Computed properties of WGa6 (Fm-3m)

WGa6 was modelled from WZn6 (Fm-3m; itself a constructed crystal) by replacing Zn by Ga.

Method
Our DFT code relaxed the cell in r2SCAN, with our DFT code's soft PAW datasets, plane waves to 500 eV, Gaussian smearing of 0.1 eV. A copy was also relaxed with the hybrid HSE06 (our DFT code), PBEsol (our DFT code) and the machine-learned potential MACE-MPA-0.

Computing times, on virtual CPUs of a shared AMD EPYC server
Method | k-points | One run
r2SCAN (our DFT code) | 9×9×9 | 21 s on 1 CPU
r2SCAN (GPAW) | 9×9×9 | not given
PBEsol (our DFT code) | 9×9×9 | 18 s on 1 CPU
r2SCAN (our DFT code, second run) | 9×9×9 | 15 s on 1 CPU
HSE12s (our DFT code) | 7×7×7 | 28 s on 6 CPUs
HSE06 (our DFT code) | 7×7×7 | 32 s on 6 CPUs
MACE-MPA-0 | n/a | under 1 s on 1 CPU
One run is the wall time to compute the 7-atom cell from scratch, at fixed geometry with those k-points, plus any analysis of its bands, orbitals and charges, which differs between methods.

A machine-learned potential finds that this structure, once disturbed, distorts and gains at least 103 meV per atom. HSE06 tends to make a metal's bands too wide and its moments too large, so a GGA is often nearer to measurement. The density of states is a broadened average over interpolated bands, and can be 20% or more from the value at the Fermi level itself.

Structure
data_WGa6
_symmetry_space_group_name_H-M 'Fm-3m'
_symmetry_Int_Tables_number 225
_cell_length_a 7.792
_cell_length_b 7.792
_cell_length_c 7.792
_cell_angle_alpha 90
_cell_angle_beta 90
_cell_angle_gamma 90
loop_
_atom_site_label
_atom_site_fract_x
_atom_site_fract_y
_atom_site_fract_z
Ga1 0 0.25 0.25
W1 0 0 0

Properties
Property | r2SCAN | HSE06 | PBEsol | MACE-MPA-0
Formation energy (eV/atom) | 0.219 | 0.221 | 0.156 | 0.080
Volume per atom (Å³) | 16.90 | 17.00 | 16.81 | 17.41
Bulk modulus (GPa) | n/a | n/a | n/a | 86
Density of states at E_F (states/eV per atom) | 0.81 | 0.70 | 0.82 | n/a
Highest phonon at Γ (cm⁻¹) | n/a | 223 | 224 | 211

It has no band gap in r2SCAN, and the states at the Fermi level are mainly Ga p and W d. It has none in HSE12s or HSE06 either.

Stability
At 0 K, PBEsol finds almost no stiffness against one strain, though HSE06 finds no imaginary vibration at the zone centre. In r2SCAN it is unstable against its elements.